Relaxed crystal structures

BaGa2Te2Se2 (Cccm), relaxed in r2SCAN+rVV10:
{"group": "Cccm", "cell": {"a": 6.563, "b": 11.81, "c": 11.634}, "sites": [["Ba", "4a", 0, 0, 0.25], ["Ga", "8l", 0.012, 0.2593, 0], ["Te", "8k", 0.25, 0.25, 0.3288], ["Se", "8l", 0.2338, 0.0922, 0]]}

AgGaTeSe (Cc), relaxed in r2SCAN+rVV10:
{"group": "Cc", "cell": {"a": 8.715, "b": 8.714, "c": 7.308, "beta": 128.12}, "sites": [["Ag", "4a", 0.865, 0.1143, 0], ["Ga", "4a", 0.3878, 0.1351, 0.0002], ["Te", "4a", 0.2659, 0.1151, 0.2495], ["Se", "4a", 0.2421, 0.64, 0.2506]]}

Ag2InGaTe2Se2 (C2), relaxed in r2SCAN+rVV10:
{"group": "I2", "cell": {"a": 6.328, "b": 11.867, "c": 6.157, "beta": 89.88}, "sites": [["Ag", "2a", 0, 0.11, 0], ["Ag", "2b", 0, 0.8902, 0.5], ["Ga", "2a", 0, 0.6168, 0], ["In", "2b", 0, 0.3778, 0.5], ["Te", "4c", 0.7359, 0.2424, 0.7497], ["Se", "4c", 0.7249, 0.0036, 0.2634]]}
